Relaxed structures: Pnma PtSi(101) on Pm-3m ScPt(110)

3 cells of PtSi(101) on 6 of ScPt(110), with [1-1-1] along [1-10]; the film is strained by +4.1% and −0.5% in the plane and −1.1% along its normal. The learned potential PET-MAD placed the film on the substrate, for up to three pairs of terminations. DFT then relaxed up to 6 Å on each side of the interface, with the rest of the substrate held and the rest of the film rigid, and the same atoms of each slab alone.

The interface (66 Pt, 30 Sc and 36 Si atoms), relaxed in r2SCAN+rVV10:
132
Lattice="0 9.2831 0 -9.8462 -4.6415 0 0 0 35.84" pbc="T T F"
Sc -9.843 -0.009 7.04
Sc -6.561 -0.009 7.04
Sc -3.279 -0.009 7.04
Sc -9.843 4.632 7.04
Sc -6.561 4.632 7.04
Sc -3.279 4.632 7.04
Pt -8.205 -2.333 7.297
Pt -8.205 2.309 7.297
Pt -4.923 2.309 7.297
Pt -1.641 2.309 7.297
Pt -4.923 6.95 7.297
Pt -1.641 6.95 7.297
Pt -8.209 -0.011 9.34
Pt -4.927 -0.011 9.34
Pt -1.645 -0.011 9.34
Pt -8.209 4.631 9.34
Pt -4.927 4.631 9.34
Pt -1.645 4.631 9.34
Sc -6.565 -2.331 9.386
Sc -6.565 2.311 9.386
Sc -3.282 2.311 9.386
Sc 0 2.311 9.386
Sc -3.282 6.952 9.386
Sc 0 6.952 9.386
Pt -8.205 -2.321 11.675
Pt -4.923 -2.321 11.675
Sc -6.564 0 11.675
Sc -3.282 0 11.675
Sc 0 0 11.675
Pt -8.205 2.321 11.675
Pt -4.923 2.321 11.675
Pt -1.641 2.321 11.675
Sc -6.564 4.641 11.675
Sc -3.282 4.641 11.675
Sc 0 4.641 11.675
Pt -1.641 6.962 11.675
Pt -1.624 0.041 13.905
Sc -9.813 2.325 13.914
Sc -3.302 2.357 13.945
Sc -6.625 -2.323 14.034
Sc -9.806 -2.24 13.974
Pt -4.919 0.039 14.014
Sc -6.549 2.282 13.979
Pt -8.121 4.539 13.952
Pt -4.958 4.681 14.023
Pt -1.678 4.707 13.951
Sc -3.305 6.974 14
Pt -8.225 -0.028 14.156
Pt -1.675 2.628 15.964
Pt -1.498 7.296 16.028
Sc -9.793 -4.43 16.147
Pt -4.866 2.16 16.108
Pt -4.996 6.776 16.108
Pt -8.156 2.191 16.178
Sc -6.494 -0.023 16.399
Sc -3.181 -0.008 16.361
Sc -6.601 4.618 16.37
Sc -0.153 4.775 16.427
Pt -8.333 -2.098 16.454
Sc -3.334 4.746 16.483
Pt -1.853 1.56 18.417
Pt -4.989 -1.267 18.491
Pt -8.288 0.298 18.513
Si -7.438 2.669 18.461
Pt -5.066 3.417 18.497
Pt -8.441 4.992 18.471
Pt -1.854 6.279 18.48
Si -0.934 8.599 18.527
Si -4.242 1.112 18.572
Si -9.274 -1.984 18.942
Si -6.008 5.778 19.034
Si -2.76 4.123 19.205
Si -6.831 -0.894 19.946
Si -0.308 5.302 19.948
Si -3.581 6.844 19.994
Si -8.799 3.978 20.641
Si -2.226 0.81 20.652
Si -5.536 2.413 20.669
Pt -1.225 3.073 20.794
Pt -7.766 -3.044 20.872
Pt -4.579 0.131 20.886
Pt -7.862 1.727 20.872
Pt -4.535 4.67 20.913
Pt -1.273 7.81 20.87
Pt -0.364 5.364 22.345
Pt -6.932 -0.786 22.359
Pt -0.303 0.764 22.41
Pt -3.589 2.304 22.427
Pt -6.872 3.864 22.44
Pt -3.637 6.936 22.378
Si -9.226 -1.601 22.534
Si -2.652 4.575 22.541
Si -5.947 6.151 22.555
Si -4.538 0.018 23.231
Si -7.82 1.565 23.231
Si -1.256 7.754 23.231
Si -2.108 1.217 23.986
Si -5.39 2.764 23.986
Si -8.672 4.311 23.986
Si -7.338 -1.725 24.692
Si -0.774 4.464 24.692
Si -4.056 6.011 24.692
Pt -3.01 -1.056 24.806
Pt -6.292 0.491 24.806
Pt -9.574 2.038 24.806
Pt -9.692 -2.454 24.87
Pt -3.127 3.734 24.87
Pt -6.41 5.282 24.87
Pt -2.185 1.235 26.333
Pt -5.467 2.782 26.333
Pt -8.749 4.329 26.333
Pt -5.33 -1.785 26.405
Pt -8.612 -0.238 26.405
Pt -2.048 5.951 26.405
Si -4.475 0.547 26.608
Si -7.757 2.094 26.608
Si -1.193 8.283 26.608
Si -9.664 -2.347 27.284
Si -3.099 3.842 27.284
Si -6.381 5.389 27.284
Si -7.133 -1.267 28.136
Si -0.569 4.922 28.136
Si -3.851 6.469 28.136
Pt -8.17 -3.425 28.679
Pt -1.606 2.764 28.679
Pt -4.888 4.311 28.679
Pt -5.065 -0.05 28.763
Si -2.71 0.572 28.818
Pt -8.347 1.498 28.763
Si -5.992 2.119 28.818
Si -9.274 3.667 28.818
Pt -1.783 7.686 28.763

The strained slab of Pnma PtSi(101) alone (36 Pt and 36 Si atoms), relaxed in r2SCAN+rVV10:
72
Lattice="0 9.2831 0 -9.8462 -4.6415 0 0 0 24" pbc="T T F"
Si -3.783 0.788 6.779
Si -7.069 2.336 6.779
Si -0.5 8.518 6.783
Pt -1.434 1.378 6.881
Pt -4.722 2.927 6.878
Pt -8.004 4.479 6.878
Pt -4.945 -1.364 7.004
Pt -8.221 0.181 7.003
Pt -1.662 6.365 7.006
Si -9.27 -1.984 7.518
Si -2.712 4.203 7.522
Si -5.995 5.752 7.52
Si -6.761 -0.957 8.371
Si -0.193 5.232 8.369
Si -3.48 6.783 8.369
Si -2.146 0.858 9.036
Si -5.427 2.406 9.037
Si -8.71 3.951 9.037
Pt -7.848 -3.043 9.259
Pt -4.451 0.199 9.316
Pt -7.734 1.747 9.316
Pt -1.278 3.143 9.254
Pt -4.564 4.695 9.255
Pt -1.17 7.934 9.316
Pt -6.788 -0.792 10.78
Pt -0.224 5.394 10.779
Pt -3.508 6.943 10.779
Si -9.126 -1.556 10.949
Pt -0.285 0.846 10.874
Pt -3.566 2.395 10.873
Pt -6.85 3.942 10.873
Si -2.563 4.634 10.947
Si -5.846 6.182 10.949
Si -4.496 0.079 11.647
Si -7.778 1.626 11.647
Si -1.214 7.815 11.647
Si -2.066 1.278 12.402
Si -5.348 2.825 12.402
Si -8.63 4.372 12.402
Si -7.296 -1.664 13.108
Si -0.732 4.524 13.108
Si -4.014 6.072 13.108
Pt -2.968 -0.996 13.223
Pt -6.25 0.551 13.223
Pt -9.532 2.099 13.223
Pt -9.65 -2.394 13.286
Pt -3.086 3.795 13.286
Pt -6.368 5.342 13.286
Pt -2.143 1.295 14.75
Pt -5.425 2.843 14.75
Pt -8.707 4.39 14.75
Pt -5.288 -1.724 14.821
Pt -8.57 -0.177 14.821
Pt -2.006 6.012 14.821
Si -4.433 0.607 15.024
Si -7.715 2.155 15.024
Si -1.151 8.343 15.024
Si -9.621 -2.286 15.701
Si -3.057 3.902 15.701
Si -6.34 5.45 15.701
Si -7.091 -1.206 16.552
Si -0.527 4.982 16.552
Si -3.809 6.529 16.552
Pt -8.128 -3.365 17.096
Pt -1.564 2.824 17.096
Pt -4.846 4.371 17.096
Pt -5.023 0.011 17.18
Si -2.668 0.633 17.235
Pt -8.305 1.558 17.18
Si -5.95 2.18 17.235
Si -9.232 3.727 17.235
Pt -1.741 7.747 17.18
